Relaxed point defects in NiSi (Pnma)

Each is one defect in a periodic cell, named by the atoms that it adds and removes. Nearby atoms may have rearranged, and its site needn't be the most stable one. Unless it was free, the lattice is the bulk crystal's, which may come from another functional.

One interstitial S atom (Ni32SSi32), relaxed in r2SCAN with the lattice free:
65
Lattice="5.077 6.8396 5.6138 10.1678 -0.0001 -0.0133 -5.0769 6.8396 -5.614" pbc="T T T"
Ni 0.029 7.631 -4.619
Ni 5.09 7.713 -4.555
Ni -2.554 7.621 -3.938
Ni 2.583 7.743 -3.877
Si -0.946 5.956 -3.329
Si 4.16 5.998 -3.339
Si -0.939 9.094 -3.263
Si 4.186 9.442 -3.295
Si 0.889 4.274 -2.353
Si 5.969 4.274 -2.37
Si 0.905 7.724 -2.366
Si 5.973 7.697 -2.362
Ni 2.474 2.505 -1.833
Ni 7.558 2.598 -1.781
Ni 7.558 5.95 -1.781
Ni 2.474 6.043 -1.833
Ni 2.475 9.454 -1.793
Ni 7.525 9.249 -1.647
Ni 5.016 2.518 -1.115
Ni -0.08 2.567 -1.138
Ni -0.08 5.981 -1.138
Ni 5.016 6.03 -1.115
Ni -0.095 9.432 -1.1
Ni 5.033 9.42 -1.084
Si 3.59 4.274 -0.864
Si 3.451 0.802 -0.558
Si 3.451 7.746 -0.558
Si 8.496 0.934 -0.455
Si 8.512 4.274 -0.502
Si 8.496 7.614 -0.455
Si 3.435 11.114 -0.498
Si 8.445 11.113 -0.441
Si 1.584 2.315 0.294
Si 1.584 6.233 0.294
Si 6.675 2.578 0.449
Si 6.675 5.969 0.449
Si 1.581 9.447 0.408
Si 1.581 12.78 0.408
Si 6.709 9.371 0.499
Si 6.709 12.856 0.499
Ni 5.137 4.274 0.958
Ni 10.191 4.274 1.046
Ni 5.106 7.757 0.995
Ni 5.109 11.114 1.038
Ni 10.161 11.113 1.029
S 2.304 4.274 1.106
Ni 10.167 7.674 1.059
Ni 7.648 4.274 1.701
Ni 7.659 7.644 1.737
Ni 2.523 7.767 1.676
Ni 2.544 11.114 1.702
Ni 7.63 11.114 1.728
Si 9.263 5.945 2.319
Si 4.131 9.432 2.285
Si 9.237 9.389 2.275
Si 4.138 6.294 2.351
Ni 3.549 4.274 2.902
Si 5.948 4.274 3.19
Si 5.981 7.663 3.248
Si 11.05 7.69 3.252
Si 11.183 4.274 3.36
Ni 7.552 5.933 3.821
Ni 12.602 6.139 3.967
Ni 4.982 5.955 4.514
Ni 10.11 5.967 4.53
